Relaxed structures from a DFT study of N on O's site at the threading screw (c-type) dislocation in ZnO (P63mc)

They can include metastable forms and reference structures, such as a clean host or a free molecule. Learned potentials proposed many of the starting structures, and made any amorphous part.

Carriers that the clean core traps (336 O and 336 Zn atoms, charge -1), relaxed in r2SCAN:
672
Lattice="17.7143 -19.567 2.6031 20.9673 19.567 -2.603 0 0 10.4225" pbc="T T T"
O 27.647 12.123 -1.485
O 18.046 12.106 -1.395
O 16.454 14.872 -1.388
O 21.232 12.128 -1.261
O 24.445 12.129 -1.292
O 19.616 14.961 -1.157
Zn 14.754 10.241 -1.062
O 22.836 14.952 -1.098
Zn 16.395 7.48 -0.852
Zn 27.698 10.242 -0.908
Zn 16.376 12.987 -0.854
Zn 26.091 7.433 -0.773
Zn 18.003 10.238 -0.789
O 21.216 17.765 -0.834
Zn 19.613 7.438 -0.665
Zn 21.228 10.246 -0.673
Zn 24.466 10.246 -0.712
Zn 26.088 13.043 -0.7
Zn 17.993 4.652 -0.576
Zn 22.855 7.443 -0.638
Zn 22.843 13.046 -0.591
Zn 19.604 13.056 -0.645
Zn 24.496 4.639 -0.532
Zn 21.238 4.653 -0.475
Zn 17.961 15.85 -0.549
Zn 21.215 15.839 -0.401
Zn 19.63 1.879 -0.231
Zn 22.878 1.873 -0.22
O 5.12 4.65 -0.107
O 32.284 1.887 0.008
Zn 24.446 -0.892 0.131
Zn 1.861 0.902 0.097
Zn 5.106 0.892 0.099
Zn 37.283 0.896 0.138
O 8.299 4.772 0.09
Zn 14.6 -0.886 0.188
Zn 8.307 0.848 0.194
Zn 33.94 0.889 0.247
O 9.764 2.125 0.176
O 34.025 4.656 0.227
Zn 27.647 -0.846 0.253
O 9.99 7.456 0.423
Zn 16.348 -3.661 0.523
Zn 6.721 3.664 0.505
O 11.454 -4.642 0.621
Zn 26.057 -3.663 0.557
O 11.645 4.645 0.608
O 11.596 10.258 0.57
O 30.979 -4.647 0.692
O 30.801 4.649 0.707
Zn 30.872 -1.539 0.821
Zn 11.537 1.538 0.756
O 13.214 7.465 0.79
Zn 27.606 -6.574 0.95
Zn 13.13 -3.585 0.862
Zn 32.477 3.587 0.936
Zn 9.825 3.921 0.93
Zn 8.278 6.577 0.861
O 29.239 7.449 0.921
O 14.81 10.275 0.919
Zn 29.158 -3.92 1.003
O 8.277 -4.613 1.093
O 13.445 1.993 1.084
O 14.835 4.695 1.141
O 16.427 7.47 1.127
O 27.629 10.245 1.07
O 16.399 13.109 1.121
Zn 11.565 -6.495 1.247
O 32.781 -1.992 1.15
O 9.954 -1.713 1.204
O 27.624 4.617 1.17
Zn 11.538 6.524 1.222
O 26.028 7.439 1.203
O 18.02 10.282 1.189
Zn 30.867 -6.519 1.327
O 29.296 1.718 1.273
O 19.614 7.439 1.314
O 22.826 7.443 1.342
O 21.22 10.27 1.306
O 24.428 10.271 1.267
O 19.613 13.104 1.334
O 26.034 13.091 1.281
Zn 9.949 -9.321 1.386
O 5.095 -4.615 1.408
O 17.996 4.61 1.404
Zn 30.917 6.494 1.354
Zn 13.138 9.338 1.388
O 22.822 13.088 1.387
O 17.989 15.925 1.429
Zn 9.97 -3.69 1.512
O 21.217 4.617 1.506
O 24.441 4.616 1.452
Zn 29.302 9.313 1.543
Zn 8.347 -6.511 1.618
O 6.706 -1.81 1.583
O 26.051 1.812 1.634
Zn 29.317 3.693 1.588
Zn 14.734 12.139 1.551
O 21.208 15.895 1.577
Zn 32.483 -3.821 1.734
O 3.489 -1.808 1.743
O 35.693 -1.766 1.717
O 16.357 1.769 1.667
Zn 13.148 3.825 1.659
Zn 27.694 6.509 1.713
Zn 14.755 6.586 1.658
Zn 16.366 9.349 1.707
O 19.595 1.805 1.751
O 22.835 1.809 1.762
Zn 26.062 9.309 1.807
Zn 17.969 12.144 1.836
Zn 27.662 12.082 1.754
Zn 16.308 14.964 1.805
Zn 17.973 6.518 1.906
Zn 19.595 9.323 1.894
Zn 22.832 9.324 1.932
Zn 24.447 12.123 1.938
Zn 6.754 -3.741 2.008
Zn 16.337 3.722 1.998
Zn 21.216 6.524 2.013
Zn 24.456 6.521 1.958
Zn 21.204 12.127 1.968
O 17.93 -0.994 2.088
O 21.205 -0.981 2.081
O 24.468 -0.985 2.12
O 1.861 0.983 2.081
O 5.126 0.985 2.087
O 37.27 0.998 2.122
Zn 26.095 3.742 2.065
Zn 19.562 14.934 2.077
Zn 22.821 14.913 2.131
Zn 3.5 -3.734 2.175
O 14.566 -1.05 2.223
O 8.352 1.014 2.195
Zn 19.587 3.733 2.182
Zn 22.839 3.733 2.197
O 27.69 -1.01 2.253
Zn 33.973 -0.955 2.349
Zn 8.261 -0.925 2.278
Zn 11.064 -0.644 2.26
Zn 30.406 0.645 2.326
Zn 27.603 0.929 2.337
Zn 14.635 0.958 2.288
O 33.908 1.052 2.28
O 19.578 -14.916 2.44
O 19.579 -3.754 2.369
O 22.833 -3.752 2.392
Zn 5.117 -0.957 2.444
Zn 21.18 17.696 2.387
O 16.31 -14.918 2.531
O 16.325 -3.754 2.502
O 26.084 -3.754 2.548
Zn 1.875 -0.948 2.491
Zn 37.306 -0.942 2.492
Zn 17.965 0.946 2.458
Zn 21.213 0.95 2.492
Zn 24.457 0.956 2.477
O 6.748 3.756 2.495
O 17.957 -12.133 2.633
O 21.205 -12.122 2.604
O 19.585 -9.327 2.642
O 17.966 -6.53 2.612
O 21.204 -6.529 2.559
O 24.421 -12.083 2.726
O 22.817 -9.309 2.676
O 24.454 -6.535 2.66
O 11.544 1.12 2.701
O 14.715 -12.115 2.82
O 16.351 -9.339 2.758
O 14.726 -6.572 2.818
Zn 19.571 -1.83 2.802
Zn 22.827 -1.827 2.824
O 30.879 -1.121 2.765
Zn 3.491 1.827 2.807
O 8.347 6.566 2.838
O 26.07 -9.337 2.866
O 27.677 -6.561 2.926
O 13.08 -3.798 2.85
Zn 16.296 -1.807 2.854
Zn 6.714 1.824 2.916
Zn 35.641 1.808 2.903
O 9.949 3.849 2.882
O 32.428 3.8 2.925
Zn 17.961 -15.884 3.013
Zn 21.199 -15.889 2.995
O 13.101 -9.318 3.021
O 29.281 -3.847 2.955
Zn 26.05 -1.822 2.964
O 9.989 9.316 3.023
O 11.467 -12.113 3.129
Zn 17.976 -4.623 3.123
Zn 21.201 -4.624 3.067
Zn 5.096 4.631 3.114
Zn 14.726 -15.904 3.181
Zn 19.59 -13.087 3.185
Zn 22.806 -13.086 3.234
Zn 19.595 -7.445 3.231
O 11.49 -6.507 3.227
Zn 24.428 -4.626 3.154
Zn 9.818 1.918 3.222
O 11.6 6.494 3.205
Zn 16.362 -13.091 3.289
Zn 17.99 -10.279 3.303
Zn 21.2 -10.265 3.268
Zn 22.807 -7.429 3.261
O 30.926 -6.493 3.31
Zn 14.777 -4.673 3.32
Zn 29.152 -1.915 3.286
O 30.846 6.51 3.336
Zn 24.398 -10.235 3.391
O 9.881 -9.31 3.364
Zn 16.393 -7.461 3.353
Zn 26.008 -7.459 3.45
Zn 13.196 -1.935 3.411
Zn 8.252 4.68 3.396
Zn 34.127 4.669 3.394
O 13.206 9.292 3.368
Zn 13.142 -13.075 3.537
Zn 14.767 -10.26 3.489
Zn 27.581 -4.672 3.467
O 9.765 -3.837 3.481
Zn 32.541 1.935 3.477
O 29.245 9.316 3.523
O 14.816 12.11 3.528
Zn 27.641 -10.241 3.647
Zn 13.166 -7.45 3.649
O 8.248 -6.547 3.598
O 13.143 3.585 3.627
O 29.118 3.84 3.559
O 14.79 6.458 3.632
Zn 9.924 7.447 3.641
O 32.473 -3.582 3.703
O 27.606 6.552 3.694
O 16.41 9.287 3.684
O 27.629 12.11 3.733
Zn 11.551 -10.264 3.798
Zn 29.247 -7.431 3.756
Zn 11.544 -4.621 3.819
O 26.02 9.325 3.786
Zn 11.539 10.259 3.804
O 18.021 12.116 3.812
O 16.431 14.948 3.777
Zn 30.805 -4.631 3.944
Zn 11.476 4.639 3.861
Zn 30.896 4.618 3.906
O 18.003 6.465 3.885
O 24.423 6.479 3.939
O 19.62 9.292 3.872
O 22.827 9.305 3.912
O 21.225 12.127 3.949
O 24.436 12.144 3.918
Zn 9.949 -7.454 4.015
O 6.674 -3.648 3.997
O 11.346 -1.38 3.972
O 30.694 1.375 4.04
O 16.375 3.645 3.976
O 21.217 6.482 3.991
Zn 13.123 7.44 4.038
O 26.027 3.65 4.055
Zn 29.305 7.447 4.136
O 19.612 14.949 4.06
O 22.837 14.956 4.112
O 3.459 -3.674 4.155
O 19.595 3.676 4.16
O 22.813 3.674 4.177
Zn 14.749 10.245 4.15
O 8.174 -0.793 4.259
O 33.95 -0.833 4.349
O 14.619 0.84 4.288
O 27.524 0.792 4.319
Zn 12.779 1.725 4.345
Zn 14.691 4.609 4.333
Zn 27.685 10.231 4.311
Zn 16.359 13.056 4.321
Zn 8.27 -4.762 4.375
Zn 9.555 -2.141 4.351
Zn 32.11 -1.721 4.414
O 5.052 -0.878 4.423
O 17.942 0.889 4.434
Zn 28.903 2.139 4.418
Zn 16.35 7.433 4.355
Zn 26.043 7.479 4.445
Zn 17.977 10.241 4.411
O 21.221 17.76 4.37
O 1.84 -0.89 4.47
O 37.273 -0.884 4.469
O 21.19 0.892 4.47
O 24.402 0.876 4.457
Zn 27.62 4.759 4.452
Zn 19.585 7.439 4.541
Zn 21.211 10.246 4.538
Zn 24.444 10.265 4.501
Zn 26.08 13.055 4.512
Zn 5.097 -4.653 4.634
Zn 17.941 4.639 4.637
Zn 22.828 7.45 4.575
Zn 19.592 13.043 4.564
Zn 22.832 13.051 4.62
Zn 21.201 4.656 4.735
Zn 24.443 4.653 4.679
Zn 17.959 15.826 4.673
O 16.356 -1.875 4.843
O 19.602 -1.874 4.784
O 22.865 -1.877 4.806
Zn 35.582 -1.848 4.848
O 3.518 1.874 4.788
Zn 16.247 1.855 4.797
Zn 21.214 15.836 4.804
Zn 6.671 -1.871 4.904
O 26.16 -1.866 4.949
O 6.814 1.862 4.901
O 35.691 1.883 4.892
O 17.956 -15.808 4.993
O 21.21 -15.816 4.976
O 21.226 -4.648 5.047
Zn 3.46 -1.879 4.98
Zn 19.558 1.876 4.972
Zn 22.805 1.878 4.999
Zn 26.015 1.87 4.955
O 17.971 -4.647 5.103
O 24.495 -4.648 5.138
O 5.15 4.642 5.097
O 14.702 -15.811 5.16
O 19.595 -13.036 5.164
O 22.833 -13.03 5.215
O 21.218 -10.236 5.247
O 19.6 -7.443 5.21
O 22.847 -7.431 5.241
O 29.486 -1.887 5.218
O 10.143 1.881 5.153
O 16.345 -13.035 5.268
O 17.986 -10.257 5.281
O 16.383 -7.482 5.33
O 14.792 -4.769 5.3
Zn 17.985 -0.889 5.309
Zn 21.229 -0.9 5.309
Zn 24.488 -0.895 5.349
Zn 1.886 0.901 5.309
Zn 5.146 0.893 5.315
Zn 37.326 0.895 5.343
Zn 17.95 -17.733 5.423
O 24.452 -10.225 5.368
O 26.09 -7.452 5.426
O 27.747 -4.657 5.438
O 13.326 -2.121 5.386
Zn 14.784 -0.844 5.404
Zn 8.49 0.886 5.399
O 8.407 4.65 5.365
O 34.134 4.782 5.374
O 13.109 -12.995 5.512
O 14.732 -10.228 5.468
Zn 27.832 -0.888 5.459
Zn 34.124 0.851 5.465
O 32.669 2.134 5.453
O 13.101 -7.452 5.632
Zn 19.605 -3.675 5.603
Zn 22.844 -3.681 5.62
O 10.004 7.444 5.621
Zn 19.588 -14.941 5.671
O 29.338 -7.458 5.737
Zn 16.369 -3.661 5.714
Zn 6.742 3.661 5.735
Zn 16.358 -14.945 5.769
Zn 21.202 -12.118 5.836
O 11.494 -10.251 5.78
Zn 17.997 -6.479 5.839
Zn 21.214 -6.478 5.793
O 11.446 -4.639 5.817
Zn 26.079 -3.663 5.789
O 11.634 4.641 5.834
O 11.598 10.246 5.784
Zn 17.991 -12.137 5.866
Zn 19.601 -9.3 5.874
Zn 22.811 -9.284 5.914
Zn 24.443 -6.474 5.897
O 30.971 -4.65 5.917
O 30.791 4.654 5.904
Zn 14.781 -12.113 6.04
Zn 24.397 -12.097 5.972
Zn 16.403 -9.332 5.992
O 9.877 -7.455 5.998
Zn 11.553 -1.536 5.966
Zn 30.899 1.543 6.034
O 13.202 7.44 6.014
Zn 26.038 -9.305 6.098
Zn 14.813 -6.574 6.069
Zn 27.664 -6.493 6.145
Zn 13.266 -3.917 6.139
Zn 29.295 -3.587 6.147
Zn 9.958 3.585 6.074
Zn 8.332 6.492 6.056
O 29.23 7.479 6.119
O 14.81 10.248 6.128
Zn 13.164 -9.323 6.25
Zn 32.612 3.925 6.216
O 9.645 -1.988 6.295
O 14.813 4.612 6.306
O 16.411 7.436 6.331
O 27.644 10.289 6.29
O 16.45 13.014 6.3
Zn 11.558 -12.129 6.371
Zn 11.553 -6.518 6.43
O 8.255 -4.689 6.351
O 13.136 1.715 6.415
O 28.991 1.997 6.362
O 27.604 4.701 6.428
O 26.017 7.477 6.423
O 18.03 10.235 6.389
O 32.475 -1.717 6.484
Zn 11.523 6.494 6.459
Zn 30.903 6.526 6.54
O 19.62 7.426 6.521
O 21.228 10.264 6.517
O 24.43 10.286 6.48
O 19.631 13.087 6.546
O 26.053 13.108 6.492
Zn 9.953 -9.328 6.594
Zn 30.855 -6.495 6.565
O 5.093 -4.603 6.614
O 17.996 4.613 6.62
O 22.83 7.442 6.554
Zn 13.139 9.316 6.597
O 22.837 13.091 6.598
Zn 13.119 3.691 6.723
O 21.225 4.613 6.716
O 24.444 4.613 6.659
Zn 14.752 12.116 6.743
O 18.029 15.918 6.662
Zn 32.454 -3.692 6.799
O 35.72 -1.811 6.845
O 16.384 1.811 6.795
Zn 14.742 6.509 6.831
Zn 29.309 9.339 6.756
O 21.242 15.895 6.784
Zn 8.336 -6.579 6.867
Zn 9.943 -3.821 6.869
O 6.733 -1.764 6.877
O 26.079 1.77 6.928
Zn 29.289 3.826 6.946
Zn 16.365 9.317 6.907
O 3.494 -1.802 6.962
O 19.602 1.809 6.955
O 22.843 1.804 6.98
Zn 27.684 6.587 6.962
Zn 26.073 9.35 7.027
Zn 18.011 12.082 7.049
Zn 17.973 6.521 7.115
Zn 19.611 9.305 7.106
Zn 22.844 9.323 7.144
Zn 16.437 14.807 7.06
Zn 6.753 -3.718 7.208
Zn 16.336 3.741 7.22
Zn 21.222 6.518 7.225
Zn 24.461 6.519 7.171
Zn 21.227 12.119 7.182
Zn 24.469 12.138 7.151
O 17.966 -0.983 7.298
O 21.231 -0.981 7.292
O 24.503 -0.996 7.333
O 1.884 0.983 7.292
O 5.159 0.997 7.299
O 37.303 0.987 7.332
Zn 26.098 3.722 7.266
Zn 19.613 14.914 7.285
Zn 22.855 14.916 7.343
O 17.97 -17.686 7.405
Zn 3.5 -3.729 7.392
O 14.74 -1.012 7.406
O 8.523 1.052 7.434
Zn 19.592 3.734 7.387
Zn 22.846 3.73 7.414
Zn 8.455 -0.955 7.5
O 27.864 -1.05 7.491
Zn 34.169 -0.927 7.548
Zn 31.367 -0.643 7.538
Zn 12.025 0.645 7.471
Zn 14.829 0.927 7.489
O 34.081 1.013 7.465
O 22.851 -3.758 7.601
O 19.599 -3.749 7.583
Zn 27.799 0.958 7.56
Zn 21.252 17.691 7.607
O 16.341 -14.911 7.749
O 19.599 -14.917 7.652
O 16.345 -3.753 7.705
Zn 37.314 -0.954 7.689
Zn 1.875 -0.948 7.703
Zn 5.125 -0.943 7.669
Zn 21.217 0.95 7.703
Zn 24.467 0.944 7.704
Zn 17.974 0.958 7.655
O 6.763 3.755 7.714
O 17.977 -12.129 7.845
O 21.224 -12.128 7.816
O 17.979 -6.53 7.82
O 21.217 -6.534 7.771
O 26.103 -3.756 7.768
O 24.463 -12.127 7.948
O 19.598 -9.329 7.853
O 22.836 -9.325 7.891
O 24.463 -6.534 7.875
O 11.547 -1.119 7.911
O 14.756 -12.069 8.019
O 16.37 -9.324 7.97
O 14.747 -6.56 8.047
Zn 19.601 -1.825 8.018
Zn 22.855 -1.833 8.031
O 30.893 1.123 7.977
Zn 3.517 1.832 8.014
O 8.36 6.57 8.031
O 26.078 -9.344 8.075
O 27.696 -6.574 8.12
O 13.143 -3.845 8.091
O 29.344 -3.8 8.136
Zn 16.378 -1.822 8.127
Zn 26.131 -1.807 8.114
Zn 6.793 1.808 8.066
O 10.009 3.798 8.062
Zn 17.982 -15.885 8.226
Zn 21.221 -15.889 8.205
O 13.107 -9.306 8.23
Zn 35.721 1.825 8.176
O 32.49 3.851 8.167
O 9.982 9.312 8.234
Zn 17.997 -4.625 8.324
Zn 21.22 -4.628 8.278
Zn 5.111 4.62 8.336
Zn 14.746 -15.9 8.372
Zn 19.605 -13.088 8.398
Zn 22.823 -13.096 8.449
O 11.482 -12.096 8.355
Zn 19.607 -7.447 8.442
O 11.491 -6.488 8.413
Zn 24.448 -4.623 8.376
Zn 13.274 -1.915 8.433
O 11.598 6.505 8.44
Zn 16.377 -13.082 8.495
Zn 18.002 -10.277 8.518
Zn 21.212 -10.27 8.48
Zn 22.821 -7.44 8.472
O 30.926 -6.511 8.545
Zn 32.619 1.918 8.498
Zn 8.312 4.671 8.533
O 30.844 6.498 8.522
Zn 24.42 -10.266 8.595
O 9.885 -9.281 8.575
Zn 16.415 -7.456 8.58
Zn 26.026 -7.461 8.647
Zn 14.84 -4.675 8.606
Zn 27.645 -4.67 8.604
Zn 9.894 1.935 8.624
O 13.206 9.304 8.577
Zn 14.784 -10.227 8.706
Zn 29.231 -1.934 8.688
O 13.324 3.837 8.694
Zn 34.189 4.677 8.679
O 29.25 9.3 8.734
O 14.828 12.101 8.726
Zn 13.196 -12.988 8.766
O 8.3 -6.452 8.842
O 32.654 -3.84 8.769
O 9.947 -3.581 8.838
O 14.841 6.546 8.812
Zn 27.643 -10.259 8.855
Zn 13.168 -7.436 8.85
O 29.298 3.586 8.915
O 27.658 6.464 8.936
Zn 9.921 7.444 8.863
O 16.43 9.318 8.888
Zn 11.553 -10.239 9.013
Zn 29.247 -7.443 8.977
Zn 11.544 4.619 9.032
O 26.044 9.296 9.003
Zn 11.535 10.249 9.013
Zn 11.615 -4.633 9.071
Zn 30.876 -4.619 9.116
O 18.024 6.476 9.098
O 24.446 6.468 9.149
O 19.637 9.289 9.085
O 22.84 9.3 9.123
Zn 9.969 -7.43 9.248
O 6.715 -3.641 9.186
O 11.743 1.378 9.185
O 16.415 3.649 9.21
O 26.068 3.646 9.244
Zn 30.965 4.636 9.156
O 21.238 6.478 9.203
Zn 13.139 7.449 9.229
O 31.078 -1.376 9.25
O 3.494 -3.672 9.371
O 19.632 3.675 9.367
O 22.851 3.674 9.392
Zn 29.323 7.436 9.367
Zn 8.4 -4.604 9.543
O 8.472 -0.836 9.5
O 34.247 -0.791 9.53
O 14.915 0.793 9.471
Zn 6.739 -7.424 9.564
Zn 32.869 -2.14 9.629
Zn 10.313 -1.722 9.557
O 5.148 -0.886 9.646
O 27.821 0.837 9.559
O 18.038 0.879 9.635
Zn 29.661 1.724 9.626
Zn 13.534 2.141 9.563
Zn 27.749 4.608 9.62
Zn 14.819 4.76 9.588
O 1.899 -0.89 9.682
O 37.368 -0.875 9.668
O 21.251 0.892 9.682
O 24.499 0.886 9.681
Zn 5.148 -4.633 9.847
Zn 6.844 -1.851 10.008
O 19.572 -1.873 9.999
O 22.834 -1.878 10.013
O 3.488 1.877 9.996
O 16.276 -1.862 10.112
O 26.08 -1.879 10.103
O 6.735 1.878 10.055
Zn 16.419 1.872 10.116
Zn 26.19 1.852 10.059
O 17.969 -15.811 10.207
O 21.221 -15.811 10.185
Zn 3.532 -1.872 10.183
Zn 35.756 -1.869 10.166
O 35.612 1.867 10.161
O 17.939 -4.641 10.307
O 21.205 -4.648 10.258
O 14.719 -15.81 10.363
O 19.592 -13.031 10.376
O 22.83 -13.04 10.427
O 19.58 -7.438 10.422
O 22.827 -7.437 10.45
O 24.463 -4.653 10.356
O 12.946 -1.881 10.364
O 16.346 -13.026 10.476
O 17.968 -10.239 10.496
O 21.207 -10.238 10.459
Zn 17.943 -0.891 10.526
Zn 21.204 -0.9 10.52
Zn 17.976 -17.737 10.639
O 24.435 -10.242 10.571
O 26.047 -7.494 10.625
O 16.341 -7.438 10.555
O 27.636 -4.777 10.584
O 14.682 -4.649 10.576
O 13.126 -13 10.743
O 14.727 -10.22 10.683
O 29.102 -2.129 10.663
O 13.084 -7.444 10.83
Zn 19.583 -3.677 10.812
Zn 22.821 -3.68 10.833
Zn 19.6 -14.937 10.882
Zn 16.375 -14.935 10.97
Zn 21.204 -12.12 11.047
O 11.491 -10.248 10.99
O 29.321 -7.461 10.961
Zn 21.2 -6.478 11.003
Zn 17.99 -12.124 11.076
Zn 19.594 -9.296 11.085
Zn 22.804 -9.29 11.12
Zn 17.982 -6.47 11.057
Zn 24.426 -6.482 11.101
Zn 24.403 -12.116 11.17
Zn 16.387 -9.298 11.205
O 9.886 -7.445 11.224
Zn 14.793 -12.097 11.266
Zn 26.017 -9.338 11.309
Zn 14.756 -6.492 11.266
Zn 13.159 -9.306 11.463
Zn 11.555 -12.127 11.571
O 17.939 -17.688 12.621
